Relaxed structures from a DFT study of W on Hf's site in HfZrO4 (P21)

They can include metastable forms and reference structures, such as a clean host or a free molecule. Learned potentials proposed many of the starting structures, and made any amorphous part.

A periodic cell (Hf15O64WZr16, charge +2), relaxed in r2SCAN:
96
Lattice="-0.0046 0 10.5321 10.0993 0 5.2652 -0.0023 10.1551 5.266" pbc="T T T"
O 2.071 0.605 1.881
Zr 1.193 2.552 2.49
O 2.894 3.245 3.338
O 0.144 1.271 3.84
O 5.231 1.275 3.862
O 0.179 6.386 3.862
O 0.207 3.822 4.058
O 2.815 0.761 4.528
O 2.836 5.844 4.549
O 7.913 0.756 4.555
Hf 3.882 2.547 5.097
Hf 6.237 0.013 5.421
Hf 1.167 5.096 5.433
O 2.155 8.494 5.902
O 2.212 3.308 5.981
O 7.245 3.284 5.974
O 9.979 1.213 6.364
O 4.86 1.264 6.447
O 4.863 6.354 6.462
O 4.869 3.806 6.673
O 2.172 0.724 7.2
O 7.225 0.731 7.177
O 7.224 5.807 7.179
O 2.18 5.853 7.156
Zr 6.226 2.545 7.742
Zr 1.189 2.562 7.718
Zr 6.249 7.626 7.728
Zr 1.166 7.628 7.77
Zr 3.865 5.093 8.047
Zr 8.922 5.088 8.059
Zr 3.879 10.15 8.081
O 2.881 3.235 8.638
O 7.93 3.266 8.617
O 2.891 8.319 8.589
O 7.983 8.337 8.616
O 5.112 1.27 9.131
O 0.186 6.346 9.126
O 5.232 6.352 9.115
O 0.241 1.232 9.18
O 0.184 3.799 9.319
O 5.254 3.823 9.329
O 5.243 8.899 9.319
O 0.179 8.884 9.373
O 7.849 0.766 9.827
O 2.848 5.807 9.821
O 7.907 5.834 9.831
O 2.661 0.65 9.903
Hf 3.882 7.602 10.347
Hf 3.908 2.61 10.383
Hf 8.916 2.555 10.356
Hf 8.914 7.617 10.38
W 1.155 0.018 10.718
Hf 6.194 0.003 10.708
Hf 1.179 5.048 10.688
Hf 6.234 5.093 10.693
Hf 1.166 10.151 10.715
O 2.198 3.253 11.246
O 7.24 3.283 11.238
O 2.227 8.376 11.227
O 7.262 8.375 11.244
O 4.789 1.267 11.732
O 9.894 1.274 11.741
O 4.857 6.356 11.73
O 9.905 6.376 11.741
O 4.856 3.817 11.917
O 9.915 3.826 11.921
O 4.885 8.89 11.923
O 9.954 8.931 11.946
O 2.163 5.773 12.433
O 7.18 0.708 12.46
O 7.205 5.789 12.452
Zr 6.225 2.554 12.999
Zr 1.221 7.584 12.985
Zr 6.237 7.614 13.002
Zr 8.894 0.018 13.324
Zr 3.873 5.097 13.334
Zr 8.916 5.09 13.325
Zr 3.878 10.119 13.258
Zr 8.874 10.138 13.37
O 7.941 3.236 13.873
O 2.912 8.306 13.856
O 7.951 8.315 13.884
O 5.224 6.362 14.404
O 5.239 3.819 14.591
O 5.24 8.892 14.594
O 0.244 8.965 14.723
O 7.898 5.813 15.094
Hf 8.898 2.559 15.615
Hf 3.881 7.616 15.622
Hf 8.921 7.595 15.659
Hf 6.221 5.081 15.971
O 7.255 8.381 16.504
O 9.917 6.319 16.987
O 9.905 3.762 17.205
O 4.85 8.882 17.194
O 9.948 8.874 17.258

A periodic cell (Hf15O64WZr16, atomic moments summing to 1.9 μB), relaxed in r2SCAN:
96
Lattice="-0.0046 0 10.5321 10.0993 0 5.2652 -0.0023 10.1551 5.266" pbc="T T T"
O 2.16 0.729 1.896
Zr 1.192 2.542 2.457
Zr 3.863 0.01 2.786
O 2.889 3.255 3.35
O 0.174 1.277 3.869
O 5.226 1.272 3.861
O 0.175 6.354 3.857
O 0.193 3.817 4.069
O 2.836 0.749 4.547
O 7.894 0.746 4.564
O 2.843 5.83 4.566
Hf 3.874 2.542 5.098
Hf 1.167 0.008 5.435
Hf 6.217 0.003 5.437
Hf 1.171 5.081 5.435
O 2.205 3.292 5.978
O 7.253 3.279 5.972
O 2.2 8.443 5.959
O 9.902 1.249 6.475
O 4.849 1.276 6.463
O 4.858 6.355 6.46
O 4.869 3.814 6.675
O 2.151 0.713 7.176
O 7.199 0.709 7.191
O 2.169 5.827 7.173
O 7.207 5.789 7.189
Zr 1.182 2.544 7.748
Zr 6.224 2.545 7.738
Zr 1.174 7.637 7.732
Zr 6.236 7.626 7.732
Zr 3.841 0.001 8.073
Zr 8.909 0.011 8.067
Zr 3.864 5.09 8.063
Zr 8.913 5.083 8.064
O 7.936 3.247 8.613
O 2.884 3.256 8.614
O 2.888 8.328 8.6
O 7.955 8.328 8.606
O 5.206 1.266 9.131
O 5.228 6.348 9.123
O 0.179 6.356 9.121
O 0.201 1.265 9.166
O 0.191 3.816 9.335
O 5.236 3.807 9.34
O 0.192 8.895 9.322
O 5.242 8.893 9.326
O 2.814 0.724 9.826
O 7.89 0.746 9.828
O 2.841 5.829 9.824
O 7.895 5.818 9.831
Hf 3.859 2.528 10.368
Hf 8.927 2.546 10.363
Hf 3.874 7.623 10.359
Hf 8.929 7.625 10.355
Hf 6.221 0 10.705
Hf 1.174 5.082 10.701
Hf 6.22 5.074 10.702
O 2.212 3.311 11.243
O 7.253 3.281 11.238
O 2.198 8.366 11.225
O 7.245 8.355 11.226
O 4.855 1.273 11.732
O 9.895 1.28 11.745
O 4.85 6.352 11.725
O 9.902 6.356 11.729
O 4.869 3.808 11.943
O 9.923 3.815 11.941
O 4.863 8.891 11.931
O 9.905 8.893 11.902
O 7.205 0.701 12.457
O 2.152 5.793 12.453
O 7.199 5.783 12.457
Zr 6.234 2.545 13.004
Zr 1.18 7.633 12.998
Zr 6.226 7.626 12.994
Zr 8.925 0.013 13.345
Zr 3.861 5.088 13.327
Zr 8.911 5.088 13.328
O 7.948 3.239 13.879
O 2.908 8.3 13.861
O 7.945 8.322 13.867
O 5.224 6.352 14.394
O 5.24 3.813 14.604
O 0.22 8.897 14.587
O 5.246 8.885 14.601
O 7.897 5.816 15.098
Hf 8.928 2.535 15.633
Hf 3.873 7.625 15.623
Hf 8.923 7.617 15.626
Hf 6.221 5.078 15.969
W 1.14 10.138 16.002
O 7.245 8.352 16.494
O 9.9 6.348 16.993
O 9.913 3.798 17.201
O 4.865 8.886 17.2
O 9.909 8.891 17.191

A periodic cell (Hf15O64WZr16, charge -2, atomic moments summing to 1.9 μB), relaxed in r2SCAN:
96
Lattice="-0.0046 0 10.5321 10.0993 0 5.2652 -0.0023 10.1551 5.266" pbc="T T T"
O 2.338 1.061 1.876
Zr 1.162 2.651 2.434
O 2.882 3.271 3.356
O 0.212 1.326 3.832
O 5.207 1.263 3.854
O 0.187 6.389 3.889
O 0.184 3.869 4.069
O 2.849 0.704 4.564
O 7.86 0.754 4.572
O 2.898 5.734 4.573
Hf 3.867 2.53 5.088
Hf 1.169 0.019 5.435
Hf 6.203 0.006 5.441
Hf 1.193 5.106 5.464
O 2.143 7.989 5.826
O 2.181 3.251 5.943
W 1.318 9.905 5.901
O 7.243 3.262 5.969
O 4.84 1.27 6.469
O 9.956 1.296 6.456
O 4.864 6.32 6.476
O 4.865 3.793 6.695
O 2.13 0.694 7.213
O 7.211 0.711 7.187
O 2.145 5.683 7.236
O 7.196 5.783 7.201
Zr 6.227 2.524 7.747
Zr 1.159 2.565 7.734
Zr 6.218 7.623 7.745
Zr 1.207 7.677 7.691
Zr 8.97 0.04 8.049
Zr 3.792 10.116 8.035
Zr 3.819 0.002 8.119
Zr 3.861 5.046 8.104
Zr 8.907 5.127 8.084
O 2.898 3.176 8.624
O 7.935 3.265 8.604
O 2.958 8.261 8.612
O 7.955 8.298 8.608
O 0.007 1.429 8.97
O 5.211 1.255 9.13
O 5.241 6.329 9.142
O 0.164 6.416 9.165
O 0.2 3.883 9.337
O 5.264 8.882 9.325
O 5.212 3.78 9.382
O 0.166 8.946 9.352
O 7.898 0.768 9.811
O 7.893 5.801 9.844
O 2.853 0.63 9.924
O 2.85 5.829 9.851
Hf 3.794 2.463 10.422
Hf 8.933 2.567 10.355
Hf 3.883 7.62 10.379
Hf 8.934 7.646 10.355
Hf 6.238 0.007 10.693
Hf 6.216 5.053 10.716
Hf 1.147 5.164 10.706
O 7.255 3.271 11.238
O 2.2 3.42 11.221
O 7.206 8.337 11.216
O 2.183 8.351 11.226
O 4.917 1.254 11.722
O 9.909 1.284 11.663
O 4.846 6.334 11.734
O 9.893 6.347 11.75
O 9.898 3.823 11.934
O 9.764 8.842 11.905
O 4.847 8.892 11.941
O 4.875 3.782 11.976
O 7.233 0.707 12.453
O 2.126 5.82 12.491
O 7.201 5.787 12.463
Zr 6.237 2.525 13.025
Zr 6.239 7.637 12.99
Zr 1.172 7.683 13.052
Zr 3.848 5.074 13.322
Zr 8.926 5.123 13.346
Zr 8.939 0.023 13.355
O 2.945 8.272 13.845
O 7.908 3.313 13.897
O 7.932 8.338 13.885
O 5.244 6.33 14.387
O 5.23 3.8 14.621
O 5.277 8.881 14.589
O 0.217 8.961 14.669
O 7.889 5.846 15.12
Hf 8.953 2.53 15.61
Hf 3.929 7.561 15.596
Hf 8.92 7.652 15.632
Hf 6.234 5.045 15.977
O 7.24 8.365 16.519
O 9.875 6.405 17.04
O 9.872 3.865 17.177
O 4.831 8.858 17.174
O 9.917 8.917 17.219

A periodic cell (Hf15O64WZr16, charge -4), relaxed in r2SCAN:
96
Lattice="-0.0046 0 10.5321 10.0993 0 5.2652 -0.0023 10.1551 5.266" pbc="T T T"
O 2.209 0.989 1.806
Zr 1.157 2.617 2.397
O 2.893 3.257 3.303
O 5.211 1.273 3.797
O 0.211 1.321 3.857
O 0.199 6.367 3.897
O 0.181 3.865 4.09
O 2.845 0.674 4.504
O 7.863 0.754 4.563
O 2.961 5.601 4.648
Hf 3.865 2.519 5.027
Hf 1.181 0.038 5.421
Hf 6.165 0.035 5.422
Hf 1.192 5.112 5.484
O 1.946 7.676 5.745
O 2.165 3.183 5.934
O 7.244 3.291 5.973
O 4.926 1.378 6.355
O 4.855 6.365 6.532
O 9.753 1.406 6.578
O 4.865 3.849 6.695
O 2.132 0.628 7.239
O 7.165 0.675 7.215
O 7.208 5.798 7.211
O 2.098 5.616 7.292
Zr 6.181 2.5 7.723
Zr 1.214 7.629 7.697
Zr 1.207 2.565 7.761
Zr 6.275 7.643 7.778
Zr 3.69 10.006 7.878
Zr 8.974 0.07 7.993
Zr 3.889 5.117 8.109
Zr 8.91 5.107 8.093
O 2.929 3.283 8.601
O 7.932 3.264 8.595
O 3.011 8.118 8.566
O 8.017 8.328 8.623
O 0.001 1.427 8.98
O 5.152 1.254 9.139
O 0.182 6.404 9.175
O 5.288 6.359 9.189
O 0.198 3.869 9.346
O 5.284 8.881 9.329
O 0.215 8.956 9.293
O 5.269 3.831 9.352
O 7.904 0.774 9.8
O 2.668 1.044 9.895
O 2.901 5.81 9.902
O 7.92 5.837 9.855
Hf 3.867 2.629 10.409
Hf 8.938 2.565 10.352
Hf 3.922 7.655 10.407
Hf 9.019 7.694 10.371
Hf 6.24 0.027 10.693
Hf 6.258 5.102 10.734
Hf 1.161 5.153 10.706
O 7.263 3.299 11.227
O 2.201 3.43 11.217
O 2.168 8.331 11.178
O 7.28 8.358 11.233
O 4.883 1.287 11.675
O 9.924 1.299 11.678
O 4.867 6.376 11.762
O 9.836 6.353 11.788
O 9.978 8.931 11.842
O 4.848 8.945 11.933
O 4.878 3.839 11.97
O 9.921 3.824 11.959
O 7.248 0.738 12.433
O 2.086 5.745 12.502
O 7.189 5.801 12.489
Zr 6.205 2.528 13.03
Zr 1.162 7.636 12.986
Zr 6.211 7.696 12.991
Zr 8.957 0.042 13.329
Zr 3.844 5.133 13.363
Zr 8.91 5.115 13.361
O 3.065 7.9 13.707
Zr 3.604 10.011 13.724
O 7.889 3.315 13.883
O 7.969 8.332 13.851
O 5.28 6.358 14.445
O 0.324 8.919 14.534
O 5.239 3.82 14.609
O 5.29 8.882 14.603
O 7.913 5.841 15.141
Hf 8.932 2.528 15.623
Hf 3.869 7.592 15.646
Hf 8.944 7.678 15.604
Hf 6.214 5.077 15.989
W 1.743 9.722 16.161
O 7.296 8.379 16.513
O 9.881 6.426 17.037
O 9.9 3.91 17.179
O 4.991 8.86 17.207
O 9.915 8.936 17.155

A periodic cell (Hf15O64WZr16, charge -3, atomic moments summing to 0.9 μB), relaxed in r2SCAN:
96
Lattice="-0.0046 0 10.5321 10.0993 0 5.2652 -0.0023 10.1551 5.266" pbc="T T T"
Zr 1.137 2.693 2.419
O 2.86 3.307 3.349
O 0.215 1.34 3.811
O 5.25 1.289 3.877
O 0.183 6.394 3.889
O 0.166 3.885 4.071
O 2.831 0.704 4.486
O 7.886 0.734 4.567
O 2.896 5.738 4.574
Hf 3.858 2.509 5.038
Hf 1.174 0.037 5.403
Hf 6.185 0.018 5.398
Hf 1.19 5.121 5.461
O 2.046 7.872 5.798
O 2.175 3.248 5.92
O 7.235 3.266 5.946
W 1.491 9.884 5.97
O 4.825 1.269 6.458
O 9.979 1.313 6.457
O 4.836 6.318 6.483
O 4.862 3.795 6.692
O 2.14 0.71 7.168
O 7.218 0.728 7.16
O 7.182 5.781 7.195
O 2.105 5.633 7.257
Zr 6.221 2.532 7.731
Zr 1.168 2.575 7.714
Zr 1.186 7.646 7.698
Zr 6.216 7.627 7.751
Zr 3.636 10.011 7.874
Zr 8.985 0.056 8.009
Zr 3.835 0.025 8.091
Zr 3.855 5.049 8.106
Zr 8.892 5.148 8.088
O 2.893 3.184 8.616
O 7.923 3.281 8.594
O 2.98 8.125 8.571
O 7.96 8.301 8.598
O 0.012 1.438 8.951
O 5.227 1.266 9.104
O 5.249 6.318 9.147
O 0.15 6.411 9.169
O 0.183 3.886 9.338
O 0.167 8.947 9.334
O 5.26 8.87 9.306
O 5.195 3.783 9.388
O 2.845 0.68 9.845
O 7.91 0.773 9.79
O 7.885 5.817 9.845
O 2.852 5.817 9.863
Hf 8.923 2.574 10.348
Hf 8.964 7.676 10.347
Hf 3.759 2.46 10.435
Hf 3.893 7.618 10.366
Hf 6.248 0.011 10.676
Hf 6.209 5.05 10.713
Hf 1.134 5.184 10.702
O 7.252 3.279 11.226
O 2.183 3.477 11.203
O 7.232 8.349 11.213
O 2.192 8.366 11.202
O 9.915 1.296 11.643
O 4.928 1.241 11.679
O 4.841 6.34 11.732
O 9.854 6.349 11.761
O 9.89 3.826 11.93
O 4.86 8.898 11.921
O 9.837 8.877 11.884
O 4.862 3.781 11.983
O 2.377 1.222 12.298
O 7.249 0.715 12.436
O 2.112 5.838 12.493
O 7.179 5.783 12.471
Zr 6.21 2.503 13.022
Zr 6.241 7.648 12.982
Zr 1.166 7.708 13.045
Zr 8.954 0.026 13.339
Zr 3.842 5.095 13.326
Zr 8.904 5.11 13.347
O 2.944 8.291 13.839
O 7.892 3.302 13.886
O 7.939 8.348 13.863
O 5.228 6.366 14.398
O 5.206 3.826 14.614
O 5.273 8.905 14.567
O 0.23 8.956 14.609
O 7.872 5.856 15.115
Hf 8.949 2.518 15.604
Hf 3.895 7.599 15.615
Hf 8.918 7.665 15.623
Hf 6.21 5.056 15.972
O 7.259 8.372 16.509
O 9.861 6.429 17.044
O 4.895 8.825 17.146
O 9.85 3.893 17.172
O 9.922 8.934 17.186

A periodic cell (Hf15O64WZr16, charge -1, atomic moments summing to 2.8 μB), relaxed in r2SCAN:
96
Lattice="-0.0046 0 10.5321 10.0993 0 5.2652 -0.0023 10.1551 5.266" pbc="T T T"
O 2.208 0.769 1.986
Zr 1.177 2.566 2.447
Zr 3.898 0.021 2.811
O 2.896 3.237 3.342
O 0.186 1.29 3.845
O 5.24 1.281 3.876
O 0.186 6.369 3.879
O 0.196 3.832 4.066
O 2.87 0.738 4.593
O 7.868 0.742 4.572
O 2.874 5.769 4.575
Hf 3.87 2.546 5.107
Hf 1.181 0.013 5.431
Hf 1.179 5.087 5.449
Hf 6.215 0.011 5.453
O 2.194 8.14 5.932
O 2.191 3.276 5.956
O 7.248 3.269 5.97
O 4.846 1.282 6.482
O 9.904 1.282 6.466
O 4.866 6.335 6.471
O 4.869 3.808 6.685
O 2.137 0.701 7.204
O 7.197 0.708 7.2
O 2.139 5.732 7.225
O 7.205 5.784 7.197
Zr 6.229 2.542 7.743
Zr 1.16 2.55 7.741
Zr 1.189 7.612 7.746
Zr 6.234 7.621 7.74
Zr 3.826 0.01 8.108
Zr 8.927 0.03 8.058
Zr 3.866 5.069 8.082
Zr 8.919 5.101 8.074
O 2.894 3.229 8.614
O 7.941 3.257 8.607
O 2.895 8.343 8.612
O 7.95 8.306 8.611
O 0.024 1.391 8.986
O 5.218 1.269 9.141
O 5.228 6.348 9.134
O 0.172 6.377 9.15
O 0.198 3.856 9.342
O 0.189 8.914 9.334
O 5.254 8.891 9.335
O 5.231 3.806 9.352
O 7.888 0.754 9.821
O 2.837 5.842 9.836
O 7.897 5.813 9.837
O 2.839 0.713 9.878
Hf 3.838 2.509 10.377
Hf 8.931 2.553 10.358
Hf 3.873 7.629 10.372
Hf 8.934 7.638 10.361
Hf 6.222 0.012 10.704
Hf 1.16 5.111 10.717
Hf 6.22 5.075 10.71
O 2.21 3.335 11.241
O 7.252 3.282 11.234
O 2.192 8.357 11.237
O 7.234 8.354 11.232
O 4.868 1.276 11.743
O 9.91 1.273 11.67
O 9.893 6.341 11.743
O 4.845 6.352 11.728
O 9.9 3.812 11.937
O 9.854 8.841 11.945
O 4.851 8.895 11.943
O 4.876 3.809 11.953
O 7.208 0.724 12.453
O 2.14 5.802 12.477
O 7.198 5.793 12.459
Zr 6.238 2.559 13.013
Zr 6.229 7.637 12.996
Zr 1.174 7.66 13.031
Zr 8.922 0.02 13.333
Zr 3.852 5.076 13.326
Zr 8.911 5.101 13.339
O 7.91 3.303 13.894
O 2.919 8.293 13.869
O 7.938 8.334 13.883
O 5.236 6.341 14.388
O 5.23 3.813 14.613
O 0.199 8.931 14.626
O 5.264 8.889 14.6
O 7.892 5.844 15.111
Hf 8.948 2.52 15.617
Hf 3.917 7.583 15.61
Hf 8.921 7.64 15.634
Hf 6.236 5.057 15.971
W 1.245 9.968 16.206
O 7.247 8.371 16.513
O 9.889 6.374 17.017
O 9.905 3.83 17.196
O 4.851 8.881 17.198
O 9.915 8.9 17.205

A periodic cell (Hf15O64WZr16, charge +1, atomic moments summing to 0.9 μB), relaxed in r2SCAN:
96
Lattice="-0.0046 0 10.5321 10.0993 0 5.2652 -0.0023 10.1551 5.266" pbc="T T T"
O 2.116 0.658 1.868
Zr 1.188 2.553 2.48
Zr 3.884 0.006 2.804
O 2.9 3.24 3.339
O 0.161 1.272 3.853
O 5.238 1.273 3.868
O 0.177 6.36 3.857
O 0.204 3.813 4.066
O 2.826 0.757 4.527
O 7.915 0.748 4.565
O 2.839 5.837 4.553
Hf 3.882 2.545 5.097
Hf 1.17 0.001 5.438
Hf 6.23 0.007 5.431
Hf 1.171 5.09 5.433
O 2.154 8.47 5.903
O 2.214 3.303 5.977
O 7.255 3.285 5.973
O 9.979 1.239 6.416
O 4.857 1.271 6.459
O 4.863 6.355 6.457
O 4.872 3.811 6.673
O 2.169 0.722 7.169
O 7.224 0.728 7.179
O 2.179 5.849 7.158
O 7.217 5.799 7.183
Zr 6.228 2.548 7.741
Zr 1.192 2.55 7.732
Zr 1.165 7.631 7.75
Zr 6.244 7.626 7.728
Zr 3.866 5.096 8.054
Zr 8.915 5.085 8.063
O 2.884 3.261 8.622
O 7.934 3.256 8.62
O 2.888 8.329 8.582
O 7.97 8.332 8.609
O 5.168 1.269 9.132
O 0.182 6.348 9.119
O 5.23 6.353 9.118
O 0.251 1.232 9.183
O 0.189 3.8 9.332
O 5.244 3.813 9.332
O 0.186 8.886 9.345
O 5.243 8.896 9.321
O 2.735 0.728 9.845
O 7.875 0.754 9.828
O 2.841 5.825 9.819
O 7.9 5.83 9.832
Hf 8.924 2.546 10.364
Hf 3.878 2.563 10.372
Hf 3.877 7.615 10.352
Hf 8.929 7.626 10.364
W 1.175 0.005 10.728
Hf 6.214 0.002 10.708
Hf 1.178 5.066 10.695
Hf 6.227 5.082 10.695
O 2.202 3.28 11.242
O 7.251 3.283 11.24
O 2.211 8.371 11.223
O 7.256 8.368 11.233
O 4.83 1.27 11.737
O 9.898 1.275 11.747
O 4.854 6.356 11.724
O 9.903 6.367 11.734
O 4.864 3.81 11.926
O 9.925 3.819 11.933
O 4.873 8.896 11.929
O 9.928 8.919 11.913
O 2.159 5.777 12.444
O 7.201 0.699 12.462
O 7.202 5.785 12.455
Zr 6.234 2.547 12.999
Zr 1.2 7.607 12.995
Zr 6.232 7.623 12.995
Zr 8.925 0.011 13.344
Zr 3.868 5.089 13.326
Zr 8.912 5.083 13.326
Zr 3.855 10.146 13.309
Zr 8.896 10.151 13.346
O 7.949 3.231 13.878
O 2.913 8.307 13.857
O 7.949 8.322 13.872
O 5.224 6.359 14.396
O 5.244 3.817 14.596
O 0.251 8.909 14.647
O 5.244 8.89 14.598
O 7.896 5.817 15.093
Hf 8.916 2.542 15.629
Hf 3.88 7.617 15.617
Hf 8.922 7.605 15.641
Hf 6.222 5.08 15.968
O 7.249 8.365 16.495
O 9.908 6.333 16.987
O 9.908 3.78 17.209
O 4.851 8.882 17.193
O 9.93 8.881 17.223

A periodic cell (Hf15O64WZr16, charge -1, atomic moments summing to 2.8 μB), relaxed in r2SCAN:
96
Lattice="-0.0046 0 10.5321 10.0993 0 5.2652 -0.0023 10.1551 5.266" pbc="T T T"
O 2.15 0.731 1.906
Zr 1.152 2.536 2.433
Zr 3.85 0.025 2.785
O 2.88 3.237 3.339
O 0.198 1.283 3.914
O 5.219 1.279 3.863
O 0.175 6.355 3.86
O 0.179 3.824 4.064
O 2.845 0.735 4.563
O 7.873 0.746 4.572
O 2.856 5.785 4.567
Hf 3.854 2.547 5.091
Hf 1.154 0.022 5.436
Hf 6.199 0.004 5.437
Hf 1.167 5.083 5.441
O 2.182 3.274 5.969
O 7.242 3.273 5.972
O 2.193 8.231 5.954
O 4.824 1.281 6.465
O 4.853 6.345 6.457
O 9.731 1.368 6.619
O 4.86 3.811 6.673
O 2.13 0.702 7.189
O 7.132 0.661 7.213
O 2.135 5.771 7.199
O 7.198 5.791 7.189
Zr 6.223 2.54 7.735
Zr 1.157 7.644 7.719
Zr 6.22 7.635 7.724
Zr 1.161 2.545 7.764
Zr 3.843 0.015 8.074
Zr 8.916 0.043 8.051
Zr 3.852 5.086 8.061
Zr 8.909 5.096 8.066
O 2.884 3.252 8.606
O 7.93 3.254 8.611
O 2.875 8.337 8.595
O 7.936 8.324 8.595
O 5.23 1.278 9.134
O 0.17 6.366 9.129
O 5.221 6.356 9.116
O 0.148 1.299 9.151
O 0.188 3.833 9.334
O 5.23 3.814 9.337
O 0.18 8.912 9.305
O 5.232 8.897 9.31
O 2.88 0.742 9.813
O 7.893 0.753 9.826
O 2.841 5.831 9.825
O 7.887 5.817 9.832
Hf 3.863 7.629 10.349
Hf 8.923 7.635 10.347
Hf 3.849 2.529 10.362
Hf 8.926 2.554 10.366
Hf 6.213 0.014 10.697
Hf 1.159 5.106 10.701
Hf 6.211 5.078 10.7
O 2.2 3.317 11.234
O 7.243 3.282 11.234
O 7.215 8.338 11.204
O 2.177 8.359 11.214
O 4.853 1.28 11.734
O 4.838 6.351 11.717
O 9.881 6.353 11.73
O 9.879 1.29 11.755
O 4.866 3.81 11.944
O 9.907 3.818 11.94
O 4.839 8.888 11.913
O 9.866 8.894 11.877
O 7.193 0.702 12.456
O 2.14 5.798 12.454
O 7.187 5.779 12.457
Zr 6.23 2.548 13.008
Zr 1.165 7.649 12.988
Zr 6.221 7.635 12.978
Zr 3.842 5.076 13.321
Zr 8.901 5.094 13.331
Zr 8.922 0.027 13.352
O 7.94 8.305 13.85
O 7.929 3.257 13.879
O 2.911 8.289 13.85
O 5.226 6.345 14.383
O 0.191 8.882 14.543
O 5.231 3.813 14.603
O 5.254 8.893 14.579
O 7.891 5.817 15.105
Hf 8.937 2.53 15.647
Hf 3.896 7.601 15.598
Hf 8.91 7.636 15.611
Hf 6.218 5.066 15.968
W 1.256 9.992 15.984
O 7.225 8.354 16.481
O 9.887 6.382 16.994
O 9.92 3.862 17.187
O 4.838 8.891 17.178
O 9.889 8.911 17.172

A periodic cell (Hf15O64WZr16, charge -3, atomic moments summing to 1 μB), relaxed in r2SCAN:
96
Lattice="-0.0046 0 10.5321 10.0993 0 5.2652 -0.0023 10.1551 5.266" pbc="T T T"
O 2.218 1.011 1.769
Zr 1.134 2.631 2.409
O 2.888 3.246 3.315
O 0.221 1.325 3.863
O 5.256 1.284 3.879
O 0.198 6.397 3.896
O 0.185 3.883 4.078
O 2.847 0.671 4.474
O 7.89 0.737 4.579
O 2.93 5.683 4.587
Hf 3.856 2.506 5.032
Hf 1.179 0.044 5.414
Hf 6.193 0.021 5.413
Hf 1.198 5.141 5.472
O 1.925 7.658 5.774
O 2.171 3.224 5.914
O 7.235 3.274 5.959
O 4.812 1.272 6.464
O 4.836 6.337 6.508
O 9.746 1.417 6.601
O 4.866 3.805 6.684
O 2.154 0.698 7.177
O 7.151 0.686 7.207
O 7.198 5.781 7.204
O 2.085 5.588 7.296
Zr 6.233 2.545 7.729
Zr 1.185 2.581 7.734
Zr 1.197 7.609 7.719
Zr 6.272 7.623 7.778
Zr 3.67 9.978 7.874
Zr 8.96 0.074 8.016
Zr 3.863 0.03 8.094
Zr 3.876 5.077 8.1
Zr 8.92 5.144 8.099
O 2.922 3.213 8.602
O 7.937 3.285 8.605
O 3.015 8.088 8.553
O 8.014 8.319 8.62
O 0.031 1.432 8.994
O 5.226 1.287 9.125
O 5.278 6.33 9.167
O 0.17 6.398 9.193
O 0.194 3.88 9.345
O 0.204 8.95 9.318
O 5.275 8.87 9.327
O 5.235 3.807 9.363
O 2.806 0.797 9.808
O 7.913 0.775 9.806
O 2.887 5.794 9.883
O 7.91 5.839 9.857
Hf 3.826 2.53 10.396
Hf 8.945 2.579 10.362
Hf 3.913 7.61 10.379
Hf 9.011 7.696 10.382
Hf 6.251 0.014 10.699
Hf 6.243 5.07 10.723
Hf 1.156 5.161 10.718
O 7.259 3.281 11.229
O 2.194 3.414 11.213
O 2.202 8.356 11.189
O 7.275 8.363 11.233
O 4.88 1.242 11.693
O 9.916 1.301 11.682
O 4.863 6.349 11.75
O 9.821 6.349 11.797
O 9.902 3.828 11.941
O 4.873 8.895 11.929
O 9.955 8.923 11.895
O 4.873 3.792 11.963
O 7.247 0.725 12.45
O 2.137 5.827 12.494
O 7.178 5.782 12.49
Zr 6.211 2.512 13.029
Zr 1.186 7.694 13.021
Zr 6.248 7.653 13.008
Zr 8.966 0.045 13.349
Zr 3.858 5.094 13.342
Zr 8.907 5.107 13.364
O 2.964 8.271 13.827
O 7.888 3.304 13.888
O 7.968 8.333 13.863
O 5.235 6.385 14.422
O 5.221 3.828 14.61
O 5.28 8.926 14.584
O 0.313 8.956 14.603
O 7.885 5.856 15.131
Hf 8.944 2.529 15.622
Hf 8.945 7.671 15.625
Hf 3.853 7.639 15.661
Hf 6.201 5.079 15.978
W 1.681 9.708 16.276
O 7.295 8.38 16.519
O 9.885 6.435 17.049
O 9.9 3.924 17.184
O 4.971 8.824 17.193
O 9.938 8.943 17.187
